Relaxed structures from a DFT study of these cases:
- off-center Rh on Sc's site in Al3Sc (Pm-3m)
- Rh on Al's site in Al3Sc (Pm-3m)

They can include metastable forms and reference structures, such as a clean host or a free molecule. Learned potentials proposed many of the starting structures, and made any amorphous part.

A periodic cell (Al162RhSc53), relaxed in r2SCAN:
216
Lattice="12.2612 0 12.2612 0 12.2612 12.2612 -12.2612 0 12.2612" pbc="T T T"
Al -1.955 -0.001 1.955
Al 1.955 -0.001 1.955
Al -2.033 2.037 4.067
Al 2.033 2.037 4.067
Al -2.045 0.001 6.122
Al 2.045 0.001 6.122
Al -4.09 2.039 6.128
Al 0 2.047 6.127
Al 4.09 2.039 6.128
Al -2.044 4.087 6.129
Al 2.044 4.087 6.129
Al 0 6.132 6.131
Sc 0 -0.001 8.167
Al -6.134 2.039 8.172
Al -2.045 2.043 8.172
Al 2.045 2.043 8.172
Al 6.134 2.039 8.172
Sc 0 4.086 8.172
Al -2.046 6.128 8.173
Al 2.046 6.128 8.173
Sc 0 8.166 8.171
Al -6.14 0.001 10.217
Al -2.046 0 10.216
Al 2.046 0 10.216
Al 6.14 0.001 10.217
Al -8.194 2.037 10.229
Al -4.089 2.043 10.216
Al 0 2.044 10.216
Al 4.089 2.043 10.216
Al 8.194 2.037 10.229
Al -6.132 4.087 10.217
Al -2.046 4.083 10.215
Al 2.046 4.083 10.215
Al 6.132 4.087 10.217
Al -4.088 6.128 10.215
Al 0 6.128 10.212
Al 4.088 6.128 10.215
Al -2.033 8.178 10.228
Al 2.033 8.178 10.228
Al -10.306 -0.001 10.306
Al 10.306 -0.001 10.306
Al 0 10.252 10.284
Sc -4.094 -0.001 12.261
Sc 0 0.002 12.261
Sc 4.094 -0.001 12.261
Al -6.134 2.047 12.261
Al -2.045 2.044 12.261
Al 2.045 2.044 12.261
Al 6.134 2.047 12.261
Sc -4.089 4.086 12.261
Sc 0 4.092 12.261
Sc 4.089 4.086 12.261
Al -6.131 6.132 12.261
Al -2.05 6.128 12.261
Al 2.05 6.128 12.261
Al 6.131 6.132 12.261
Sc 0 8.136 12.261
Sc -4.09 8.166 12.261
Sc 4.09 8.166 12.261
Al -1.977 10.252 12.261
Al 1.977 10.252 12.261
Al 0 10.252 14.238
Al -6.14 0.001 14.306
Al -2.046 0 14.307
Al 2.046 0 14.307
Al 6.14 0.001 14.306
Al -8.194 2.037 14.294
Al -4.089 2.043 14.306
Al 0 2.044 14.306
Al 4.089 2.043 14.306
Al 8.194 2.037 14.294
Al -6.132 4.087 14.305
Al -2.046 4.083 14.308
Al 2.046 4.083 14.308
Al 6.132 4.087 14.305
Al -8.173 6.133 14.305
Al -4.088 6.128 14.307
Al 0 6.128 14.311
Al 4.088 6.128 14.307
Al 8.173 6.133 14.305
Al -6.127 8.177 14.306
Al -2.033 8.178 14.295
Al 2.033 8.178 14.295
Al 6.127 8.177 14.306
Al -4.062 10.225 14.288
Al 4.062 10.225 14.288
Sc -8.18 4.078 16.343
Sc 8.18 4.078 16.343
Al -10.217 6.133 16.349
Al -6.129 6.131 16.346
Al -2.046 6.128 16.349
Al 2.046 6.128 16.349
Al 6.129 6.131 16.346
Al 10.217 6.133 16.349
Sc -4.073 8.186 16.335
Sc 4.073 8.186 16.335
Al -6.126 10.218 16.348
Al -2.027 10.225 16.324
Al 2.027 10.225 16.324
Al 6.126 10.218 16.348
Sc -4.077 12.259 16.339
Sc 4.077 12.259 16.339
Sc 0 -0.001 16.355
Al -6.134 2.039 16.351
Al -2.045 2.043 16.351
Al 2.045 2.043 16.351
Al 6.134 2.039 16.351
Sc -4.091 4.085 16.353
Sc 0 4.086 16.35
Sc 4.091 4.085 16.353
Sc -8.172 8.172 16.35
Sc 0 8.166 16.351
Sc 8.172 8.172 16.35
Sc 0 12.26 16.369
Al -2.045 0.001 18.401
Al 2.045 0.001 18.401
Al -4.09 2.039 18.395
Al 0 2.047 18.395
Al 4.09 2.039 18.395
Al -6.131 4.082 18.392
Al -2.044 4.087 18.394
Al 2.044 4.087 18.394
Al 6.131 4.082 18.392
Al -8.177 6.131 18.394
Al -4.085 6.131 18.39
Al 0 6.132 18.392
Al 4.085 6.131 18.39
Al 8.177 6.131 18.394
Al -10.216 8.177 18.395
Al -6.131 8.18 18.392
Al -2.045 8.177 18.388
Al 2.045 8.177 18.388
Al 6.131 8.18 18.392
Al 10.216 8.177 18.395
Al -8.175 10.218 18.396
Al -4.086 10.218 18.387
Al 0 10.216 18.384
Al 4.086 10.218 18.387
Al 8.175 10.218 18.396
Al -6.131 12.256 18.392
Al 6.131 12.256 18.392
Sc -8.17 4.085 20.431
Sc -4.082 4.078 20.441
Sc 0 4.098 20.434
Sc 4.082 4.078 20.441
Sc 8.17 4.085 20.431
Al -6.132 6.131 20.438
Al -2.044 6.133 20.434
Al 2.044 6.133 20.434
Al 6.132 6.131 20.438
Sc -8.188 8.186 20.449
Sc -4.089 8.172 20.433
Sc 0 8.178 20.432
Sc 4.089 8.172 20.433
Sc 8.188 8.186 20.449
Al -6.135 10.218 20.436
Al -2.046 10.217 20.433
Al 2.046 10.217 20.433
Al 6.135 10.218 20.436
Sc -8.184 12.259 20.445
Sc -4.089 12.259 20.433
Sc 4.089 12.259 20.433
Sc 8.184 12.259 20.445
Al -2.033 2.037 20.456
Al 2.033 2.037 20.456
Al -10.234 10.225 20.46
Al 10.234 10.225 20.46
Al 0 2.063 22.464
Al -2.041 4.093 22.482
Al 2.041 4.093 22.482
Al -4.088 6.133 22.479
Al 0 6.141 22.481
Al 4.088 6.133 22.479
Al -6.134 8.177 22.477
Al -2.045 8.18 22.477
Al 2.045 8.18 22.477
Al 6.134 8.177 22.477
Al -8.199 10.225 22.495
Al -4.09 10.217 22.476
Al 0 10.221 22.477
Al 4.09 10.217 22.476
Al 8.199 10.225 22.495
Rh 0 0.672 24.522
Al -2.059 2.063 24.522
Al 2.059 2.063 24.522
Sc -4.088 4.098 24.522
Sc 0 4.116 24.522
Sc 4.088 4.098 24.522
Al -2.041 6.141 24.522
Al 2.041 6.141 24.522
Sc -4.091 8.178 24.522
Sc 0 8.184 24.522
Sc 4.091 8.178 24.522
Al -6.139 10.216 24.522
Al -2.046 10.221 24.522
Al 2.046 10.221 24.522
Al 6.139 10.216 24.522
Sc -8.154 12.26 24.522
Sc 8.154 12.26 24.522
Al 0 2.063 26.581
Al -2.041 4.093 26.563
Al 2.041 4.093 26.563
Al 0 6.141 26.564
Al -2.045 8.18 26.568
Al 2.045 8.18 26.568
Al -4.09 10.217 26.569
Al 0 10.221 26.568
Al 4.09 10.217 26.569
Sc 0 4.098 28.611
Sc 0 8.178 28.613
Al -2.046 10.217 28.612
Al 2.046 10.217 28.612
Sc -4.089 12.259 28.611
Sc 4.089 12.259 28.611
Al 0 10.216 30.661
Sc 0 12.26 32.676

A periodic cell (Al161RhSc54), relaxed in r2SCAN:
216
Lattice="12.2612 0 12.2612 0 12.2612 12.2612 -12.2612 0 12.2612" pbc="T T T"
Al -1.951 0.085 2.044
Al 1.951 0.085 2.044
Rh 0 2.044 2.044
Al -1.951 2.044 4.002
Al 1.951 2.044 4.002
Sc -4.074 0.007 4.08
Sc 4.074 0.007 4.08
Sc 0 4.131 4.131
Al -2.041 0.01 6.127
Al 2.041 0.01 6.127
Al -4.074 2.044 6.119
Al 0 2.044 6.132
Al 4.074 2.044 6.119
Al -2.041 4.077 6.127
Al 2.041 4.077 6.127
Al 0 6.139 6.139
Sc -8.176 0.002 8.177
Sc -4.085 0.002 8.171
Sc 0 -0.001 8.177
Sc 4.085 0.002 8.171
Sc 8.176 0.002 8.177
Al -6.131 2.044 8.174
Al -2.041 2.044 8.18
Al 2.041 2.044 8.18
Al 6.131 2.044 8.174
Sc -4.085 4.085 8.171
Sc 0 4.088 8.177
Sc 4.085 4.085 8.171
Al -2.046 6.131 8.179
Al 2.046 6.131 8.179
Sc 0 8.174 8.174
Al -6.132 0.003 10.22
Al -2.044 0 10.219
Al 2.044 0 10.219
Al 6.132 0.003 10.22
Al -8.187 2.044 10.229
Al -4.088 2.044 10.217
Al 0 2.044 10.22
Al 4.088 2.044 10.217
Al 8.187 2.044 10.229
Al -6.132 4.084 10.22
Al -2.044 4.087 10.219
Al 2.044 4.087 10.219
Al 6.132 4.084 10.22
Al -4.088 6.129 10.219
Al 0 6.13 10.219
Al 4.088 6.129 10.219
Al -2.046 8.17 10.217
Al 2.046 8.17 10.217
Al 0 10.209 10.209
Sc 0 12.217 12.217
Sc -8.188 0.007 12.268
Sc -4.088 0.001 12.262
Sc 0 0 12.261
Sc 4.088 0.001 12.262
Sc 8.188 0.007 12.268
Al -6.138 2.044 12.265
Al -2.044 2.044 12.263
Al 2.044 2.044 12.263
Al 6.138 2.044 12.265
Sc -8.188 4.08 12.268
Sc -4.088 4.086 12.262
Sc 0 4.087 12.261
Sc 4.088 4.086 12.262
Sc 8.188 4.08 12.268
Al -6.132 6.128 12.264
Al -2.044 6.129 12.261
Al 2.044 6.129 12.261
Al 6.132 6.128 12.264
Sc -4.085 8.177 12.263
Sc 0 8.172 12.26
Sc 4.085 8.177 12.263
Al -2.041 10.221 12.271
Al 2.041 10.221 12.271
Al -6.138 0.004 14.305
Al -2.044 0.001 14.305
Al 2.044 0.001 14.305
Al 6.138 0.004 14.305
Al -8.175 2.044 14.305
Al -4.091 2.044 14.305
Al 0 2.044 14.305
Al 4.091 2.044 14.305
Al 8.175 2.044 14.305
Al -6.138 4.084 14.305
Al -2.044 4.086 14.305
Al 2.044 4.086 14.305
Al 6.138 4.084 14.305
Al -8.187 6.119 14.305
Al -4.088 6.131 14.305
Al 0 6.128 14.305
Al 4.088 6.131 14.305
Al 8.187 6.119 14.305
Al -6.131 8.174 14.305
Al -2.041 8.168 14.305
Al 2.041 8.168 14.305
Al 6.131 8.174 14.305
Al -4.074 10.229 14.305
Al 0 10.217 14.305
Al 4.074 10.229 14.305
Sc -4.088 0.001 16.348
Sc 0 0 16.348
Sc 4.088 0.001 16.348
Al -6.138 2.044 16.345
Al -2.044 2.044 16.347
Al 2.044 2.044 16.347
Al 6.138 2.044 16.345
Sc -8.188 4.08 16.342
Sc -4.088 4.086 16.348
Sc 0 4.087 16.348
Sc 4.088 4.086 16.348
Sc 8.188 4.08 16.342
Al -6.132 6.128 16.346
Al -2.044 6.129 16.348
Al 2.044 6.129 16.348
Al 6.132 6.128 16.346
Sc -8.176 8.171 16.347
Sc -4.085 8.177 16.347
Sc 0 8.172 16.349
Sc 4.085 8.177 16.347
Sc 8.176 8.171 16.347
Al -2.041 10.221 16.339
Al 2.041 10.221 16.339
Sc 0 12.217 16.392
Al -6.132 0.003 18.39
Al -2.044 0 18.391
Al 2.044 0 18.391
Al 6.132 0.003 18.39
Al -4.088 2.044 18.392
Al 0 2.044 18.389
Al 4.088 2.044 18.392
Al -6.132 4.084 18.39
Al -2.044 4.087 18.391
Al 2.044 4.087 18.391
Al 6.132 4.084 18.39
Al -8.175 6.128 18.39
Al -4.088 6.129 18.39
Al 0 6.13 18.391
Al 4.088 6.129 18.39
Al 8.175 6.128 18.39
Al -10.216 8.179 18.393
Al -6.131 8.174 18.389
Al -2.046 8.17 18.393
Al 2.046 8.17 18.393
Al 6.131 8.174 18.389
Al 10.216 8.179 18.393
Al -8.173 10.219 18.39
Al -4.086 10.22 18.39
Al 0 10.209 18.401
Al 4.086 10.22 18.39
Al 8.173 10.219 18.39
Sc 0 -0.001 20.433
Al -2.041 2.044 20.429
Al 2.041 2.044 20.429
Sc -4.085 4.085 20.439
Sc 0 4.088 20.433
Sc 4.085 4.085 20.439
Al -6.131 6.128 20.435
Al -2.046 6.131 20.431
Al 2.046 6.131 20.431
Al 6.131 6.128 20.435
Sc -8.169 8.174 20.435
Sc -4.093 8.174 20.435
Sc 0 8.174 20.435
Sc 4.093 8.174 20.435
Sc 8.169 8.174 20.435
Al -10.216 10.217 20.431
Al -6.131 10.22 20.435
Al -2.046 10.217 20.44
Al 2.046 10.217 20.44
Al 6.131 10.22 20.435
Al 10.216 10.217 20.431
Al -2.041 0.01 22.482
Al 2.041 0.01 22.482
Al 0 2.044 22.478
Al -2.041 4.077 22.482
Al 2.041 4.077 22.482
Al -4.086 6.128 22.481
Al 0 6.139 22.47
Al 4.086 6.128 22.481
Al -6.131 8.174 22.482
Al -2.046 8.179 22.478
Al 2.046 8.179 22.478
Al 6.131 8.174 22.482
Al -8.175 10.22 22.481
Al -4.088 10.219 22.48
Al 0 10.219 22.48
Al 4.088 10.219 22.48
Al 8.175 10.22 22.481
Sc 0 4.131 24.478
Al -2.041 6.127 24.532
Al 2.041 6.127 24.532
Sc -4.085 8.171 24.524
Sc 0 8.177 24.522
Sc 4.085 8.171 24.524
Al -6.132 10.22 24.525
Al -2.044 10.219 24.523
Al 2.044 10.219 24.523
Al 6.132 10.22 24.525
Al -1.951 2.044 24.607
Al 1.951 2.044 24.607
Al -1.951 4.002 26.566
Al 1.951 4.002 26.566
Al 0 6.132 26.566
Al -2.041 8.18 26.566
Al 2.041 8.18 26.566
Al -4.088 10.217 26.566
Al 0 10.22 26.566
Al 4.088 10.217 26.566
Al -2.041 6.127 28.6
Al 2.041 6.127 28.6
Sc 0 8.177 28.61
Al -6.132 10.22 28.607
Al -2.044 10.219 28.609
Al 2.044 10.219 28.609
Al 6.132 10.22 28.607
Al 0 10.219 30.652
